Relaxed structures: Fd-3m Bi2Ru2O7(111) on P-3m1 HfS2(0001)

1 cell of Bi2Ru2O7(111) on 4 of HfS2(0001), with [01-1] along [11-20]; the film is strained by +0.0% and +0.0% in the plane and +0.5% along its normal. The learned potential PET-MAD placed the film on the substrate, for up to three pairs of terminations. DFT then relaxed up to 6 Å on each side of the interface, with the rest of the substrate held and the rest of the film rigid, and the same atoms of each slab alone.

The interface (8 Bi, 16 Hf, 28 O, 8 Ru and 32 S atoms), relaxed in r2SCAN+rVV10:
92
Lattice="7.2596 0 0 -3.6298 6.287 0 0 0 48" pbc="T T F"
S 1.813 1.04 7.459
S 5.443 1.04 7.459
S -0.002 4.183 7.459
S 3.628 4.183 7.459
Hf 1.81 3.13 8.895
Hf 5.439 3.13 8.895
Hf -0.005 6.273 8.895
Hf 3.624 6.273 8.895
S -0.003 2.088 10.329
S 3.626 2.088 10.329
S -1.818 5.232 10.329
S 1.812 5.232 10.329
S 1.815 1.048 13.34
S 5.445 1.048 13.34
S 0 4.191 13.34
S 3.63 4.191 13.34
Hf 0 0 14.776
Hf 3.63 0 14.776
Hf -1.815 3.143 14.776
Hf 1.815 3.143 14.776
S 0 2.096 16.212
S 3.63 2.096 16.212
S -1.815 5.239 16.212
S 1.815 5.239 16.212
S 1.815 1.048 19.225
S 5.445 1.048 19.225
S 0 4.191 19.225
S 3.63 4.191 19.225
Hf 0 0 20.661
Hf 3.63 0 20.661
Hf -1.815 3.143 20.661
Hf 1.815 3.143 20.661
S 0 2.096 22.097
S 3.63 2.096 22.097
S -1.815 5.239 22.097
S 1.815 5.239 22.097
S 5.443 1.052 25.044
S 1.806 1.106 25.119
S 0.043 4.165 25.115
S 3.577 4.17 25.119
Hf 3.642 0.011 26.465
Hf 7.231 0.013 26.482
Hf 5.438 3.128 26.475
Hf 1.81 3.147 26.651
S -1.816 5.246 27.828
S 3.682 2.061 28.038
S -0.063 2.071 28.053
S 1.8 5.311 28.053
O 1.813 1.576 30.445
O 0.324 4.009 30.438
O 3.29 4.001 30.403
Bi -1.802 5.067 30.583
Ru 0.036 2.094 30.709
Ru 3.571 2.118 30.73
Ru 1.82 5.216 30.726
O 6.851 0.228 30.917
O 5.434 2.769 30.921
O 3.961 0.2 31.093
O 0.288 2.249 32.635
O 3.327 2.284 32.629
O 1.825 4.912 32.628
O -1.835 5.214 32.729
Bi 0.041 6.273 33.503
Ru 1.81 3.145 33.599
Bi 0.058 0.041 33.733
Bi -1.807 3.188 33.778
O 5.432 1.036 34.352
O 1.775 1.442 34.631
O 0.326 4.014 34.621
O 3.297 3.991 34.639
O -1.822 3.571 36.068
O -3.26 6.081 36.09
O -0.332 6.108 36.158
Ru 1.784 1.07 36.573
Ru 0 4.181 36.583
Ru 3.638 4.221 36.574
Bi 5.245 0.964 36.662
O 0.403 2.346 37.043
O 3.295 2.29 37.038
O 1.812 4.874 37.061
O 1.839 0.634 38.502
O -0.42 4.357 38.481
O 3.993 4.481 38.458
O 5.358 0.994 38.848
Bi -0.131 2.364 39.542
Ru -1.851 5.198 39.644
Bi 2.098 5.161 39.594
Bi 3.371 1.798 39.663
O 1.728 3.109 40.43
O -1.763 3.546 40.534
O -3.329 6.009 40.526
O -0.42 6.088 40.54

The strained slab of Fd-3m Bi2Ru2O7(111) alone (8 Bi, 28 O and 8 Ru atoms), relaxed in r2SCAN+rVV10:
44
Lattice="7.2596 0 0 -3.6298 6.287 0 0 0 24" pbc="T T F"
O 1.819 1.559 6.939
O 0.431 3.967 6.905
O 3.264 3.994 6.855
Bi -2.069 5.103 7.023
Ru 0.062 2.149 7.344
Ru 3.563 2.104 7.38
Ru 1.774 5.196 7.379
O 5.424 2.808 7.54
O 6.944 0.169 7.584
O 4.067 0.264 7.83
O -1.837 5.241 9.097
O 0.304 2.274 9.226
O 3.294 2.275 9.251
O 1.789 4.883 9.253
Bi -0.006 6.285 10.102
Ru 1.798 3.147 10.204
Bi 0.045 0.028 10.29
Bi -1.815 3.208 10.339
O 5.427 1.054 10.875
O 1.754 1.43 11.224
O 0.3 3.992 11.223
O 3.311 4.003 11.224
O -1.831 3.569 12.657
O -3.269 6.079 12.679
O -0.34 6.106 12.747
Ru 1.775 1.067 13.162
Ru -0.009 4.179 13.172
Ru 3.629 4.218 13.163
Bi 5.236 0.961 13.251
O 0.394 2.344 13.632
O 3.286 2.288 13.627
O 1.803 4.871 13.65
O 3.985 4.479 15.048
O 1.83 0.631 15.092
O -0.429 4.354 15.071
O 5.349 0.991 15.437
Bi -0.14 2.362 16.131
Ru -1.86 5.196 16.234
Bi 2.089 5.158 16.183
Bi 3.362 1.796 16.253
O 1.719 3.107 17.02
O -1.772 3.544 17.124
O -3.338 6.007 17.115
O -0.429 6.086 17.129

The interface (8 Bi, 16 Hf, 28 O, 8 Ru and 32 S atoms), relaxed in r2SCAN+rVV10:
92
Lattice="7.2596 0 0 -3.6298 6.287 0 0 0 48" pbc="T T F"
S 1.813 1.04 7.327
S 5.443 1.04 7.327
S -0.002 4.183 7.327
S 3.628 4.183 7.327
Hf 1.81 3.13 8.763
Hf 5.439 3.13 8.763
Hf -0.005 6.273 8.763
Hf 3.624 6.273 8.763
S -0.003 2.088 10.197
S 3.626 2.088 10.197
S -1.818 5.232 10.197
S 1.812 5.232 10.197
S 1.815 1.048 13.209
S 5.445 1.048 13.209
S 0 4.191 13.209
S 3.63 4.191 13.209
Hf 0 0 14.644
Hf 3.63 0 14.644
Hf -1.815 3.143 14.644
Hf 1.815 3.143 14.644
S 0 2.096 16.08
S 3.63 2.096 16.08
S -1.815 5.239 16.08
S 1.815 5.239 16.08
S 1.815 1.048 19.094
S 5.445 1.048 19.094
S 0 4.191 19.094
S 3.63 4.191 19.094
Hf 0 0 20.53
Hf 3.63 0 20.53
Hf -1.815 3.143 20.53
Hf 1.815 3.143 20.53
S 0 2.096 21.965
S 3.63 2.096 21.965
S -1.815 5.239 21.965
S 1.815 5.239 21.965
S 1.771 1.124 24.974
S 5.445 1.125 24.973
S -0.024 4.269 24.965
S 3.609 4.295 24.978
Hf -0.025 0.081 26.441
Hf 3.609 0.091 26.388
Hf -1.848 3.221 26.408
Hf 1.8 3.224 26.404
S 3.606 2.179 27.8
S -0.021 2.192 27.869
S -1.82 5.322 27.857
S 1.774 5.32 27.855
O 3.692 0.747 30.357
O 7.187 0.036 30.494
O 2.227 3.219 30.454
O 5.215 3.207 30.474
Bi -0.178 2.189 31.294
Bi -1.897 5.316 31.295
Ru 3.663 2.24 31.378
Bi 1.932 5.228 31.359
O -0.084 4.24 32.186
O 5.201 1.513 32.428
O 3.702 4.116 32.381
O 2.435 1.579 32.592
O 0.084 1.93 33.905
O -2.05 5.658 33.864
O 2.289 5.695 33.906
Ru 1.9 1.289 34.348
Bi -0.087 4.344 34.321
Ru 5.532 1.257 34.358
Ru 3.701 4.448 34.373
O 5.208 3.19 34.77
O 3.706 0.632 34.91
O 2.244 3.183 34.896
O 5.83 1.011 36.302
O 1.567 1.097 36.316
O 3.67 4.78 36.325
O 0.051 4.46 36.703
Bi 3.756 0.329 37.197
Bi 1.957 3.362 37.159
Ru 0.062 0.227 37.359
Bi -1.764 3.414 37.511
O 0.067 1.972 38.299
O -2.046 5.651 38.303
O 2.188 5.657 38.34
O 3.623 2.351 38.534
O -1.299 3.643 39.744
Ru 0.064 2.301 40.192
O 1.571 3.586 40.233
Ru -1.751 5.506 40.199
Ru 1.974 5.553 40.243
O 0.086 6.145 40.205
O 5.987 1.078 40.643
Bi 3.43 2.304 40.616
O 3.752 4.897 40.602
O 1.553 1.106 40.659

The strained slab of Fd-3m Bi2Ru2O7(111) alone (8 Bi, 28 O and 8 Ru atoms), relaxed in r2SCAN+rVV10:
44
Lattice="7.2596 0 0 -3.6298 6.287 0 0 0 24" pbc="T T F"
O 5.254 2.969 6.841
O 3.64 0.694 6.895
O 2.286 3.259 6.993
O 7.16 0.159 7.16
Bi -1.889 5.103 7.257
Ru 3.67 2.208 7.854
Bi -0.104 2.196 7.989
Bi 1.989 5.252 8.018
O -0.385 4.459 8.65
O 3.841 4.193 8.814
O 5.173 1.576 8.97
O 2.399 1.671 9.105
O 0.082 1.997 10.383
O 2.308 5.752 10.381
O -2.053 5.744 10.613
Bi -0.172 4.511 10.808
Ru 5.537 1.331 10.88
Ru 1.91 1.362 10.875
Ru 3.731 4.51 10.895
O 5.221 3.252 11.309
O 3.718 0.689 11.413
O 2.276 3.246 11.393
O 5.835 1.089 12.811
O 1.573 1.175 12.826
O 3.676 4.858 12.835
O 0.056 4.538 13.212
Bi 3.762 0.407 13.706
Bi 1.962 3.44 13.668
Ru 0.068 0.305 13.868
Bi -1.758 3.492 14.02
O 0.073 2.05 14.808
O -2.04 5.729 14.812
O 2.194 5.734 14.849
O 3.629 2.429 15.043
O -1.293 3.721 16.254
Ru 0.07 2.379 16.701
O 1.577 3.664 16.742
Ru -1.745 5.584 16.708
O 0.092 6.223 16.714
Ru 1.98 5.631 16.753
Bi 3.435 2.382 17.125
O 3.757 4.975 17.111
O 1.559 1.184 17.169
O 5.993 1.156 17.152
